Relaxed crystal structures

Mg7Al22O40 (Cm), relaxed in r2SCAN:
{"group": "Cm", "cell": {"a": 9.82, "b": 5.678, "c": 23.395, "beta": 98.23}, "sites": [["Mg", "2a", 0, 0, 0], ["Mg", "2a", 0.0557, 0, 0.1555], ["Mg", "2a", 0.1253, 0, 0.8774], ["Mg", "2a", 0.2491, 0, 0.7523], ["Mg", "2a", 0.4055, 0, 0.2057], ["Mg", "2a", 0.6557, 0, 0.9549], ["Mg", "2a", 0.7177, 0, 0.6749], ["Al", "2a", 0.1438, 0, 0.3868], ["Al", "2a", 0.1829, 0, 0.5999], ["Al", "2a", 0.3281, 0, 0.9783], ["Al", "2a", 0.4617, 0, 0.3589], ["Al", "2a", 0.5039, 0, 0.5732], ["Al", "2a", 0.5293, 0, 0.08], ["Al", "2a", 0.5886, 0, 0.7994], ["Al", "2a", 0.7308, 0, 0.1802], ["Al", "2a", 0.8008, 0, 0.4087], ["Al", "2a", 0.853, 0, 0.5509], ["Al", "2a", 0.918, 0, 0.774], ["Al", "2a", 0.9313, 0, 0.2822], ["Al", "4b", 0.0751, 0.2511, 0.4801], ["Al", "4b", 0.1819, 0.2521, 0.2818], ["Al", "4b", 0.2797, 0.249, 0.0797], ["Al", "4b", 0.3724, 0.2452, 0.8781], ["Al", "4b", 0.4668, 0.2542, 0.6763], ["O", "2a", 0.0531, 0, 0.7219], ["O", "2a", 0.0862, 0, 0.242], ["O", "2a", 0.1587, 0, 0.5241], ["O", "2a", 0.196, 0, 0.0334], ["O", "2a", 0.2739, 0, 0.3307], ["O", "2a", 0.2851, 0, 0.835], ["O", "2a", 0.3772, 0, 0.1233], ["O", "2a", 0.3719, 0, 0.6268], ["O", "2a", 0.4621, 0, 0.9262], ["O", "2a", 0.4906, 0, 0.4329], ["O", "2a", 0.5584, 0, 0.7213], ["O", "2a", 0.6011, 0, 0.2359], ["O", "2a", 0.6645, 0, 0.5272], ["O", "2a", 0.6827, 0, 0.0396], ["O", "2a", 0.7746, 0, 0.8254], ["O", "2a", 0.7809, 0, 0.3285], ["O", "2a", 0.862, 0, 0.1298], ["O", "2a", 0.8755, 0, 0.6279], ["O", "2a", 0.9608, 0, 0.9163], ["O", "2a", 0.9872, 0, 0.4287], ["O", "4b", 0.0106, 0.2405, 0.8244], ["O", "4b", 0.0349, 0.2359, 0.3286], ["O", "4b", 0.1037, 0.2604, 0.626], ["O", "4b", 0.1392, 0.2774, 0.1298], ["O", "4b", 0.2119, 0.2508, 0.4273], ["O", "4b", 0.2424, 0.2292, 0.9293], ["O", "4b", 0.3236, 0.2777, 0.2362], ["O", "4b", 0.3335, 0.2712, 0.7236], ["O", "4b", 0.4231, 0.2243, 0.034], ["O", "4b", 0.4352, 0.248, 0.5275]]}
